Relaxed structures from a DFT study of EtSH adsorbed on bare RuAl(110)

They can include metastable forms and reference structures, such as a clean host or a free molecule. Learned potentials proposed many of the starting structures, and made any amorphous part.

A slab (Al32C2H6Ru32S), relaxed in r2SCAN+rVV10 with the first 32 atoms held:
73
Lattice="11.9071 0 0 -5.9535 8.4196 0 0 0 27" pbc="T T F"
Al 1.488 0 5
Al 4.465 0 5
Al 7.442 0 5
Al 10.419 0 5
Ru 0 2.105 5
Ru 2.977 2.105 5
Ru 5.954 2.105 5
Ru 8.93 2.105 5
Al -1.488 4.21 5
Al 1.488 4.21 5
Al 4.465 4.21 5
Al 7.442 4.21 5
Ru -2.977 6.315 5
Ru 0 6.315 5
Ru 2.977 6.315 5
Ru 5.954 6.315 5
Ru 0 0 7.105
Ru 2.977 0 7.105
Ru 5.954 0 7.105
Ru 8.93 0 7.105
Al -1.488 2.105 7.105
Al 1.488 2.105 7.105
Al 4.465 2.105 7.105
Al 7.442 2.105 7.105
Ru -2.977 4.21 7.105
Ru 0 4.21 7.105
Ru 2.977 4.21 7.105
Ru 5.954 4.21 7.105
Al -4.465 6.315 7.105
Al -1.488 6.315 7.105
Al 1.488 6.315 7.105
Al 4.465 6.315 7.105
Al 1.486 0.002 9.188
Al 7.444 0.001 9.186
Al 10.419 0.009 9.183
Ru -0.001 2.111 9.194
Ru 2.969 2.11 9.187
Ru 5.963 2.109 9.187
Ru 8.93 2.111 9.194
Al -1.489 4.213 9.197
Al 1.493 4.21 9.187
Al 7.437 4.212 9.188
Ru -2.979 6.313 9.199
Ru 0.003 6.312 9.199
Ru 2.969 6.311 9.185
Ru 5.961 6.311 9.186
Al -1.489 8.415 9.18
Al 4.466 4.208 9.252
Al 4.468 2.048 11.195
Al 4.464 6.375 11.193
Ru -0.002 0.027 11.286
Ru 8.93 0.026 11.28
Al -1.492 2.146 11.293
Al 1.508 2.103 11.295
Al 7.422 2.104 11.299
Ru 0.038 4.206 11.283
Ru 8.891 4.213 11.283
Al -1.486 6.276 11.3
Al 1.52 6.311 11.308
Al 7.41 6.315 11.306
Ru -2.98 8.392 11.279
Ru 0.005 8.39 11.274
Ru 3.005 4.199 11.439
Ru 5.927 4.199 11.44
S 4.465 4.316 13.21
H 4.474 5.469 13.933
H 3.557 1.482 13.994
H 5.331 1.477 14.009
C 4.441 1.809 14.551
C 4.443 3.297 14.772
H 3.547 3.635 15.294
H 5.331 3.628 15.313
H 4.431 1.302 15.518

A slab (Al32C2H6Ru32S), relaxed in r2SCAN+rVV10 with the first 32 atoms held:
73
Lattice="11.9071 0 0 -5.9535 8.4196 0 0 0 27" pbc="T T F"
Al 1.488 0 5
Al 4.465 0 5
Al 7.442 0 5
Al 10.419 0 5
Ru 0 2.105 5
Ru 2.977 2.105 5
Ru 5.954 2.105 5
Ru 8.93 2.105 5
Al -1.488 4.21 5
Al 1.488 4.21 5
Al 4.465 4.21 5
Al 7.442 4.21 5
Ru -2.977 6.315 5
Ru 0 6.315 5
Ru 2.977 6.315 5
Ru 5.954 6.315 5
Ru 0 0 7.105
Ru 2.977 0 7.105
Ru 5.954 0 7.105
Ru 8.93 0 7.105
Al -1.488 2.105 7.105
Al 1.488 2.105 7.105
Al 4.465 2.105 7.105
Al 7.442 2.105 7.105
Ru -2.977 4.21 7.105
Ru 0 4.21 7.105
Ru 2.977 4.21 7.105
Ru 5.954 4.21 7.105
Al -4.465 6.315 7.105
Al -1.488 6.315 7.105
Al 1.488 6.315 7.105
Al 4.465 6.315 7.105
Al 1.494 -0.001 9.181
Al 4.463 0.001 9.189
Ru 0.002 2.098 9.188
Ru 2.977 2.107 9.188
Ru 5.948 2.111 9.189
Ru 8.933 2.115 9.192
Al -1.47 4.206 9.202
Al 1.481 4.21 9.201
Al 4.461 4.21 9.176
Al 7.437 4.209 9.247
Ru -2.97 6.299 9.194
Ru 0.001 6.316 9.194
Ru 2.977 6.313 9.192
Ru 5.947 6.309 9.19
Al 1.488 8.416 9.18
Al 4.463 8.417 9.186
Al 7.437 2.074 11.23
Al -4.467 6.367 11.219
Ru 0.003 0.019 11.273
Ru 2.972 0.028 11.284
Al 1.489 2.138 11.286
Al 4.486 2.11 11.289
Al 10.406 2.094 11.274
Ru -0.027 4.208 11.345
Ru 3.011 4.204 11.273
Al 1.493 6.281 11.294
Al 4.469 6.325 11.304
Al -1.496 6.353 11.274
Ru 0.011 8.417 11.279
Ru 2.968 8.414 11.273
Ru 5.964 4.242 11.43
Ru 8.92 4.223 11.477
H -1.502 4.632 12.361
S 7.403 4.263 13.217
H -4.225 6.617 13.768
C 7.456 5.717 14.356
H 5.326 6.046 14.433
H -3.601 5.52 15.013
C 6.156 5.857 15.117
H 5.931 4.953 15.685
H 6.224 6.695 15.814

A slab (Al32C2H6Ru32S), relaxed in rev-vdW-DF2 with the first 32 atoms held:
73
Lattice="11.9714 0 0 -5.9857 8.465 0 0 0 27.1458" pbc="T T F"
Al 1.496 0 5.027
Al 4.489 0 5.027
Al 7.482 0 5.027
Al 10.475 0 5.027
Ru 0 2.116 5.027
Ru 2.993 2.116 5.027
Ru 5.986 2.116 5.027
Ru 8.978 2.116 5.027
Al -1.496 4.233 5.027
Al 1.496 4.233 5.027
Al 4.489 4.233 5.027
Al 7.482 4.233 5.027
Ru -2.993 6.349 5.027
Ru 0 6.349 5.027
Ru 2.993 6.349 5.027
Ru 5.986 6.349 5.027
Ru 0 0 7.143
Ru 2.993 0 7.143
Ru 5.986 0 7.143
Ru 8.978 0 7.143
Al -1.496 2.116 7.143
Al 1.496 2.116 7.143
Al 4.489 2.116 7.143
Al 7.482 2.116 7.143
Ru -2.993 4.233 7.143
Ru 0 4.233 7.143
Ru 2.993 4.233 7.143
Ru 5.986 4.233 7.143
Al -4.489 6.349 7.143
Al -1.496 6.349 7.143
Al 1.496 6.349 7.143
Al 4.489 6.349 7.143
Al 1.497 0.009 9.226
Al 4.488 0.001 9.228
Al 10.476 0.001 9.226
Ru -0.001 2.124 9.246
Ru 2.993 2.123 9.246
Ru 5.978 2.121 9.233
Ru 8.988 2.122 9.233
Al -1.506 4.235 9.236
Al 1.496 4.234 9.238
Al 4.498 4.232 9.233
Ru -2.986 6.346 9.235
Ru -0.001 6.344 9.248
Ru 2.995 6.344 9.248
Ru 5.978 6.344 9.233
Al 1.496 8.458 9.225
Al 7.483 4.232 9.294
Ru -0.009 0.031 11.32
Ru 2.999 0.03 11.325
Al 7.485 2.04 11.266
Ru -0.032 4.237 11.324
Ru 3.028 4.23 11.324
Al -4.492 6.423 11.274
Ru -0.008 8.434 11.324
Ru 3.004 8.433 11.32
Al 4.517 2.118 11.382
Al 10.447 2.122 11.389
Al 1.494 2.151 11.384
Al -1.529 6.347 11.391
Al 1.5 6.317 11.387
Al 4.523 6.343 11.393
Ru 6.016 4.228 11.469
Ru 8.949 4.23 11.472
S 7.479 4.246 13.268
H 7.579 2.029 14.117
H 7.458 5.316 14.134
C 7.406 2.988 14.631
H 5.246 2.84 14.659
H 8.269 3.2 15.28
C 6.076 3.026 15.357
H 5.907 3.998 15.843
H 6.055 2.248 16.136

A slab (Al32C2H6Ru32S), relaxed in vdW-DF2 with the first 32 atoms held:
73
Lattice="12.2309 0 0 -6.1155 8.6486 0 0 0 27.7344" pbc="T T F"
Al 1.528 0 5.136
Al 4.586 0 5.136
Al 7.644 0 5.136
Al 10.702 0 5.136
Ru 0 2.162 5.136
Ru 3.058 2.162 5.136
Ru 6.116 2.162 5.136
Ru 9.173 2.162 5.136
Al -1.529 4.324 5.136
Al 1.529 4.324 5.136
Al 4.586 4.324 5.136
Al 7.644 4.324 5.136
Ru -3.058 6.487 5.136
Ru 0 6.487 5.136
Ru 3.058 6.487 5.136
Ru 6.116 6.487 5.136
Ru 0 0 7.298
Ru 3.058 0 7.298
Ru 6.116 0 7.298
Ru 9.173 0 7.298
Al -1.528 2.162 7.298
Al 1.529 2.162 7.298
Al 4.586 2.162 7.298
Al 7.644 2.162 7.298
Ru -3.058 4.324 7.298
Ru 0 4.324 7.298
Ru 3.058 4.324 7.298
Ru 6.116 4.324 7.298
Al -4.586 6.487 7.298
Al -1.528 6.487 7.298
Al 1.529 6.487 7.298
Al 4.586 6.487 7.298
Al 1.529 0.009 9.425
Al 4.586 0 9.424
Al 10.703 0.001 9.422
Ru -0.001 2.171 9.443
Ru 3.057 2.17 9.443
Ru 6.107 2.17 9.429
Ru 9.183 2.171 9.429
Al -1.543 4.326 9.446
Al 1.529 4.325 9.433
Al 4.6 4.323 9.444
Ru -3.05 6.479 9.43
Ru -0.001 6.48 9.445
Ru 3.06 6.479 9.444
Ru 6.107 6.477 9.43
Al 1.529 8.64 9.425
Al 7.645 4.323 9.5
Al 7.648 2.059 11.49
Al -4.589 6.586 11.499
Ru -0.02 0.034 11.569
Ru 3.076 0.033 11.574
Al 1.526 2.183 11.627
Al 4.618 2.179 11.621
Al 10.672 2.183 11.627
Ru -0.013 4.328 11.575
Ru 3.075 4.32 11.575
Al -1.563 6.468 11.629
Al 1.533 6.466 11.63
Al 4.623 6.463 11.631
Ru -0.02 8.613 11.573
Ru 3.081 8.612 11.569
Ru 6.161 4.318 11.723
Ru 9.132 4.321 11.722
S 7.637 4.344 13.679
H 7.611 5.425 14.518
H 7.769 2.122 14.578
H 5.404 2.856 15.095
C 7.566 3.069 15.079
H 8.401 3.309 15.738
C 6.215 3.071 15.793
H 6.015 4.033 16.269
H 6.212 2.301 16.571

A slab (Al32C2H6Ru32S), relaxed in rev-vdW-DF2 with the first 32 atoms held:
73
Lattice="11.9714 0 0 -5.9857 8.465 0 0 0 27.1458" pbc="T T F"
Al 1.496 0 5.027
Al 4.489 0 5.027
Al 7.482 0 5.027
Al 10.475 0 5.027
Ru 0 2.116 5.027
Ru 2.993 2.116 5.027
Ru 5.986 2.116 5.027
Ru 8.978 2.116 5.027
Al -1.496 4.233 5.027
Al 1.496 4.233 5.027
Al 4.489 4.233 5.027
Al 7.482 4.233 5.027
Ru -2.993 6.349 5.027
Ru 0 6.349 5.027
Ru 2.993 6.349 5.027
Ru 5.986 6.349 5.027
Ru 0 0 7.143
Ru 2.993 0 7.143
Ru 5.986 0 7.143
Ru 8.978 0 7.143
Al -1.496 2.116 7.143
Al 1.496 2.116 7.143
Al 4.489 2.116 7.143
Al 7.482 2.116 7.143
Ru -2.993 4.233 7.143
Ru 0 4.233 7.143
Ru 2.993 4.233 7.143
Ru 5.986 4.233 7.143
Al -4.489 6.349 7.143
Al -1.496 6.349 7.143
Al 1.496 6.349 7.143
Al 4.489 6.349 7.143
Al 1.502 0.001 9.222
Al 4.487 0.003 9.23
Ru 0.002 2.112 9.236
Ru 2.992 2.121 9.238
Ru 5.98 2.124 9.235
Ru 8.982 2.127 9.237
Al 1.487 4.234 9.245
Al 4.49 4.233 9.226
Ru -2.985 6.332 9.241
Ru 0 6.349 9.243
Ru 2.993 6.346 9.244
Ru 5.98 6.341 9.236
Al 1.496 8.461 9.221
Al 4.488 8.462 9.228
Al -1.485 4.229 9.251
Al 7.48 4.231 9.296
Ru 0.003 0.02 11.312
Ru 2.988 0.033 11.322
Al 7.483 2.074 11.3
Ru 3.025 4.228 11.316
Al -4.487 6.407 11.292
Ru 2.984 8.448 11.311
Ru 0.01 8.46 11.318
Al 4.513 2.124 11.375
Al 10.457 2.097 11.355
Al 1.493 2.154 11.373
Ru -0.04 4.229 11.385
Al 1.494 6.311 11.385
Al -1.511 6.394 11.354
Al 4.502 6.353 11.395
Ru 8.966 4.241 11.535
Ru 6.006 4.259 11.473
H -1.511 4.638 12.438
S 7.438 4.254 13.296
H -4.284 6.633 13.829
C 7.484 5.726 14.431
H 5.341 6.026 14.539
H -3.615 5.546 15.079
C 6.192 5.849 15.214
H 5.987 4.938 15.794
H 6.258 6.697 15.913

A slab (Al32C2H6Ru32S), relaxed in vdW-DF2 with the first 32 atoms held:
73
Lattice="12.2309 0 0 -6.1155 8.6486 0 0 0 27.7344" pbc="T T F"
Al 1.528 0 5.136
Al 4.586 0 5.136
Al 7.644 0 5.136
Al 10.702 0 5.136
Ru 0 2.162 5.136
Ru 3.058 2.162 5.136
Ru 6.116 2.162 5.136
Ru 9.173 2.162 5.136
Al -1.529 4.324 5.136
Al 1.529 4.324 5.136
Al 4.586 4.324 5.136
Al 7.644 4.324 5.136
Ru -3.058 6.487 5.136
Ru 0 6.487 5.136
Ru 3.058 6.487 5.136
Ru 6.116 6.487 5.136
Ru 0 0 7.298
Ru 3.058 0 7.298
Ru 6.116 0 7.298
Ru 9.173 0 7.298
Al -1.528 2.162 7.298
Al 1.529 2.162 7.298
Al 4.586 2.162 7.298
Al 7.644 2.162 7.298
Ru -3.058 4.324 7.298
Ru 0 4.324 7.298
Ru 3.058 4.324 7.298
Ru 6.116 4.324 7.298
Al -4.586 6.487 7.298
Al -1.528 6.487 7.298
Al 1.529 6.487 7.298
Al 4.586 6.487 7.298
Al 1.534 0.001 9.42
Al 4.584 0.005 9.428
Ru 0.001 2.16 9.432
Ru 3.057 2.169 9.435
Ru 6.108 2.177 9.43
Ru 9.178 2.181 9.432
Al 1.517 4.327 9.445
Al 4.588 4.325 9.43
Ru -3.048 6.463 9.439
Ru 0 6.486 9.442
Ru 3.058 6.483 9.44
Ru 6.107 6.474 9.431
Al 1.528 8.646 9.419
Al 4.585 8.646 9.425
Al -1.515 4.321 9.452
Al 7.642 4.325 9.515
Al 7.651 2.1 11.517
Al -4.586 6.567 11.508
Ru -0.004 0.022 11.559
Ru 3.054 0.042 11.569
Al 10.678 2.142 11.592
Al 1.518 2.205 11.618
Al 4.615 2.177 11.617
Ru -0.049 4.32 11.64
Ru 3.086 4.318 11.564
Al 1.526 6.444 11.627
Al -1.549 6.547 11.587
Al 4.606 6.478 11.638
Ru 0.009 8.642 11.566
Ru 3.054 8.623 11.558
Ru 6.153 4.349 11.749
Ru 9.154 4.332 11.819
H -1.55 4.85 12.676
S 7.6 4.274 13.675
H -4.396 6.666 14.249
C 7.645 5.765 14.838
H 5.495 6.062 14.988
H -3.721 5.581 15.478
C 6.349 5.879 15.643
H 6.155 4.967 16.212
H 6.425 6.713 16.346
